Relaxed crystal structures

Bi2Cu2Se5 (P63/mmc), relaxed in r2SCAN+rVV10:
{"group": "P6_3/mmc", "cell": {"a": 4.006, "c": 31.816}, "sites": [["Bi", "4f", "1/3", "2/3", 0.0643], ["Cu", "4e", 0, 0, 0.1933], ["Se", "2a", 0, 0, 0], ["Se", "4e", 0, 0, 0.1183], ["Se", "4f", "1/3", "2/3", 0.2119]]}

Bi2Cu2Se5 (P-3m1), relaxed in r2SCAN+rVV10:
{"group": "P-3m1", "cell": {"a": 4.09, "c": 15.404}, "sites": [["Se", "1a", 0, 0, 0], ["Bi", "2d", "1/3", "2/3", 0.1263], ["Se", "2d", "2/3", "1/3", 0.2311], ["Cu", "2d", "2/3", "1/3", 0.3891], ["Se", "2c", 0, 0, 0.4211]]}

Bi2Cu2Se5 (P-3m1), relaxed in r2SCAN+rVV10:
{"group": "P-3m1", "cell": {"a": 4.017, "c": 16.37}, "sites": [["Se", "1a", 0, 0, 0], ["Bi", "2d", "1/3", "2/3", 0.1215], ["Se", "2d", "2/3", "1/3", 0.2204], ["Se", "2d", "1/3", "2/3", 0.4068], ["Cu", "2d", "2/3", "1/3", 0.446]]}

CuSe (P-3m1), relaxed in r2SCAN+rVV10:
{"group": "P-3m1", "cell": {"a": 3.742, "c": 6.502}, "sites": [["Se", "2d", "1/3", "2/3", 0.2349], ["Cu", "2d", "2/3", "1/3", 0.3893]]}

CuSe (P-3m1), relaxed in r2SCAN+rVV10:
{"group": "P-3m1", "cell": {"a": 3.885, "c": 11.875}, "sites": [["Se", "2c", 0, 0, 0.1019], ["Cu", "2d", "1/3", "2/3", 0.1605], ["Se", "2d", "1/3", "2/3", 0.3602], ["Cu", "2d", "2/3", "1/3", 0.4314]]}

Bi2Cu2Se5 (P-3m1), relaxed in r2SCAN+rVV10:
{"group": "P-3m1", "cell": {"a": 4.055, "c": 109.592}, "sites": [["Se", "1a", 0, 0, 0], ["Bi", "2d", "1/3", "2/3", 0.018], ["Se", "2d", "2/3", "1/3", 0.0325], ["Se", "2c", 0, 0, 0.0586], ["Bi", "2d", "1/3", "2/3", 0.0732], ["Se", "2d", "2/3", "1/3", 0.0912], ["Bi", "2c", 0, 0, 0.1091], ["Se", "2d", "1/3", "2/3", 0.1237], ["Se", "2d", "2/3", "1/3", 0.1498], ["Bi", "2c", 0, 0, 0.1644], ["Se", "2d", "1/3", "2/3", 0.1824], ["Bi", "2d", "2/3", "1/3", 0.2003], ["Se", "2c", 0, 0, 0.2149], ["Se", "2d", "1/3", "2/3", 0.2409], ["Bi", "2d", "2/3", "1/3", 0.2554], ["Se", "2c", 0, 0, 0.2736], ["Bi", "2d", "1/3", "2/3", 0.2914], ["Se", "2d", "2/3", "1/3", 0.3063], ["Cu", "2d", "2/3", "1/3", 0.3287], ["Se", "2c", 0, 0, 0.3331], ["Se", "2c", 0, 0, 0.3552], ["Cu", "2d", "1/3", "2/3", 0.361], ["Se", "2d", "1/3", "2/3", 0.3832], ["Cu", "2d", "2/3", "1/3", 0.3822], ["Cu", "2d", "1/3", "2/3", 0.4056], ["Se", "2c", 0, 0, 0.4111], ["Se", "2c", 0, 0, 0.433], ["Cu", "2d", "2/3", "1/3", 0.4386], ["Se", "2d", "2/3", "1/3", 0.4609], ["Cu", "2d", "1/3", "2/3", 0.4623], ["Cu", "2d", "2/3", "1/3", 0.4832], ["Se", "2c", 0, 0, 0.489]]}

Bi2Cu2Se5 (C2/m), relaxed in r2SCAN+rVV10:
{"group": "C2/m", "cell": {"a": 13.578, "b": 4.059, "c": 16.43, "beta": 91.1}, "sites": [["Se", "4i", 0.1122, 0, 0.0263], ["Se", "4i", 0.8296, 0, 0.1084], ["Cu", "4i", 0.6588, 0, 0.0863], ["Cu", "4i", 0.3844, 0, 0.1719], ["Se", "4i", 0.5549, 0, 0.2038], ["Se", "4i", 0.2892, 0, 0.2958], ["Bi", "4i", 0.076, 0, 0.3224], ["Bi", "4i", 0.8412, 0, 0.4104], ["Se", "4i", 0.6317, 0, 0.4543]]}

Bi2Cu2Se5 (R-3m), relaxed in r2SCAN+rVV10:
{"group": "R-3m", "cell": {"a": 4.03, "c": 95.284}, "sites": [["Se", "6c", 0, 0, 0.3484], ["Bi", "6c", 0, 0, 0.032], ["Se", "6c", 0, 0, 0.7195], ["Bi", "6c", 0, 0, 0.4069], ["Se", "6c", 0, 0, 0.0908], ["Cu", "6c", 0, 0, 0.1174], ["Se", "6c", 0, 0, 0.7887], ["Cu", "6c", 0, 0, 0.8136], ["Se", "6c", 0, 0, 0.4874]]}

Bi2Cu2Se5 (R-3m), relaxed in r2SCAN+rVV10:
{"group": "R-3m", "cell": {"a": 4.033, "c": 190.132}, "sites": [["Se", "6c", 0, 0, 0.6742], ["Bi", "6c", 0, 0, 0.016], ["Se", "6c", 0, 0, 0.3598], ["Bi", "6c", 0, 0, 0.7035], ["Se", "6c", 0, 0, 0.0453], ["Se", "6c", 0, 0, 0.3937], ["Bi", "6c", 0, 0, 0.7355], ["Se", "6c", 0, 0, 0.0793], ["Bi", "6c", 0, 0, 0.423], ["Se", "6c", 0, 0, 0.765], ["Cu", "6c", 0, 0, 0.7783], ["Se", "6c", 0, 0, 0.1139], ["Cu", "6c", 0, 0, 0.1263], ["Se", "6c", 0, 0, 0.4633], ["Se", "6c", 0, 0, 0.476], ["Cu", "6c", 0, 0, 0.8124], ["Se", "6c", 0, 0, 0.825], ["Cu", "6c", 0, 0, 0.162]]}

Bi2Cu2Se5 (P-3m1), relaxed in r2SCAN+rVV10:
{"group": "P-3m1", "cell": {"a": 4.033, "c": 126.765}, "sites": [["Se", "2d", "1/3", "2/3", 0.0113], ["Bi", "2c", 0, 0, 0.024], ["Se", "2d", "2/3", "1/3", 0.0396], ["Bi", "2d", "1/3", "2/3", 0.0552], ["Se", "2c", 0, 0, 0.0679], ["Se", "2d", "2/3", "1/3", 0.0906], ["Bi", "2d", "1/3", "2/3", 0.1033], ["Se", "2c", 0, 0, 0.1189], ["Bi", "2d", "2/3", "1/3", 0.1345], ["Se", "2d", "1/3", "2/3", 0.1472], ["Se", "2c", 0, 0, 0.1699], ["Bi", "2d", "2/3", "1/3", 0.1826], ["Se", "2d", "1/3", "2/3", 0.1982], ["Bi", "2c", 0, 0, 0.2138], ["Se", "2d", "2/3", "1/3", 0.2265], ["Se", "2d", "1/3", "2/3", 0.2491], ["Bi", "2c", 0, 0, 0.2618], ["Se", "2d", "2/3", "1/3", 0.2775], ["Bi", "2d", "1/3", "2/3", 0.2931], ["Se", "2c", 0, 0, 0.306], ["Cu", "2c", 0, 0, 0.3261], ["Se", "2d", "2/3", "1/3", 0.3295], ["Cu", "2d", "2/3", "1/3", 0.3481], ["Se", "2c", 0, 0, 0.3536], ["Se", "2c", 0, 0, 0.3726], ["Cu", "2d", "1/3", "2/3", 0.3773], ["Se", "2d", "1/3", "2/3", 0.3962], ["Cu", "2d", "2/3", "1/3", 0.4016], ["Cu", "2d", "1/3", "2/3", 0.4157], ["Se", "2d", "2/3", "1/3", 0.4212], ["Cu", "2d", "2/3", "1/3", 0.44], ["Se", "2c", 0, 0, 0.4448], ["Se", "2c", 0, 0, 0.4639], ["Cu", "2d", "1/3", "2/3", 0.4686], ["Se", "2d", "1/3", "2/3", 0.4875], ["Cu", "2d", "2/3", "1/3", 0.4929]]}

Bi2Cu2Se5 (P-3m1), relaxed in HSE06+D3:
{"group": "P-3m1", "cell": {"a": 4.067, "c": 15.136}, "sites": [["Se", "1a", 0, 0, 0], ["Bi", "2d", "1/3", "2/3", 0.1257], ["Se", "2d", "2/3", "1/3", 0.2295], ["Cu", "2d", "2/3", "1/3", 0.3916], ["Se", "2c", 0, 0, 0.4215]]}

Bi2Cu2Se5 (R-3m), relaxed in HSE06+D3:
{"group": "R-3m", "cell": {"a": 3.997, "c": 93.217}, "sites": [["Se", "6c", 0, 0, 0.347], ["Bi", "6c", 0, 0, 0.0308], ["Se", "6c", 0, 0, 0.7184], ["Bi", "6c", 0, 0, 0.4059], ["Se", "6c", 0, 0, 0.0898], ["Cu", "6c", 0, 0, 0.1174], ["Se", "6c", 0, 0, 0.7879], ["Cu", "6c", 0, 0, 0.8133], ["Se", "6c", 0, 0, 0.4875]]}
